Relaxed point defects in MgTiTa2N4 (P-3m1)

Each is one defect in a periodic cell, named by the atoms that it adds and removes. Nearby atoms may have rearranged, and its site needn't be the most stable one. Unless it was free, the lattice is the bulk crystal's, which may come from another functional.

O in place of one N atom (Mg12N47OTa24Ti12), relaxed in r2SCAN:
96
Lattice="0 0 10.3647 9.0115 5.2028 0 -9.0115 5.2028 0" pbc="T T T"
Mg -4.507 2.603 0.002
Mg -6.003 5.203 0
Mg -3.003 5.207 0.002
Mg 0.003 5.206 0
Mg 3.008 5.207 0.002
Mg 6.009 5.203 0
Mg -4.5 7.806 0.002
Mg -1.501 7.803 0.002
Mg 1.506 7.803 0.002
N -2.986 1.734 1.334
O 0.003 1.736 1.272
N 2.991 1.734 1.334
N -4.5 4.335 1.336
N -1.49 4.324 1.334
N 1.495 4.324 1.334
N 4.505 4.335 1.336
N -7.513 4.352 1.334
N 7.518 4.352 1.334
N -3.001 6.939 1.337
N 0.003 6.942 1.336
N 3.006 6.939 1.337
Ta -6.004 3.473 2.626
Ta -2.996 3.467 2.629
Ta 0.003 3.496 2.647
Ta 3.001 3.467 2.629
Ta 6.01 3.473 2.626
Ta -7.485 6.059 2.647
Ta -4.505 6.069 2.626
Ta -1.497 6.071 2.626
Ta 1.502 6.071 2.625
Ta 4.51 6.069 2.626
Ta 7.49 6.059 2.647
Ta 0.003 8.679 2.629
N -2.997 1.73 3.995
N 0.003 1.736 3.964
N -7.504 4.344 3.995
N -4.506 4.339 3.995
N -1.492 4.337 3.995
N 1.497 4.337 3.995
N 4.511 4.339 3.995
N 7.509 4.344 3.995
N -6.009 6.932 3.995
N -3.001 6.938 3.993
N 0.003 6.935 3.995
N 3.006 6.939 3.993
Ti 0.003 0.006 5.186
Ti -4.501 2.601 5.18
Ti -1.495 2.6 5.186
Ti 1.5 2.6 5.186
Ti 4.506 2.601 5.179
Ti -5.998 5.2 5.213
Ti -2.999 5.203 5.179
Ti 0.003 5.212 5.213
Ti 3.004 5.203 5.179
Ti 6.003 5.2 5.213
Ti -1.499 7.809 5.18
Ti 1.505 7.809 5.179
N -1.496 0.87 6.379
N 1.501 0.871 6.379
N -6.003 3.465 6.375
N -2.999 3.469 6.372
N 0.003 3.466 6.379
N 3.005 3.469 6.371
N -4.497 6.072 6.375
N -1.503 6.076 6.375
N 1.508 6.076 6.375
N 4.503 6.072 6.375
N -3.004 8.668 6.375
N 0.003 8.675 6.372
Ta -3.001 1.736 7.738
Ta 0.003 1.736 7.743
Ta 3.006 1.736 7.738
Ta -7.507 4.337 7.738
Ta -4.501 4.336 7.739
Ta -1.499 4.337 7.738
Ta 1.505 4.337 7.738
Ta 4.507 4.336 7.739
Ta 7.512 4.337 7.738
Ta -3.001 6.939 7.74
Ta 0.003 6.94 7.739
Ta 3.006 6.938 7.74
N -1.496 0.871 9.042
N 1.501 0.871 9.041
N -6.005 3.47 9.029
N -3.005 3.472 9.029
N 0.002 3.466 9.042
N 3.01 3.472 9.029
N 6.01 3.47 9.029
N -4.503 6.071 9.029
N -1.499 6.072 9.029
N 1.504 6.072 9.029
N 4.508 6.071 9.029
N 0.003 8.669 9.029
Mg -1.528 2.619 10.339
Mg 1.534 2.62 10.338
Mg 0.003 10.374 10.338
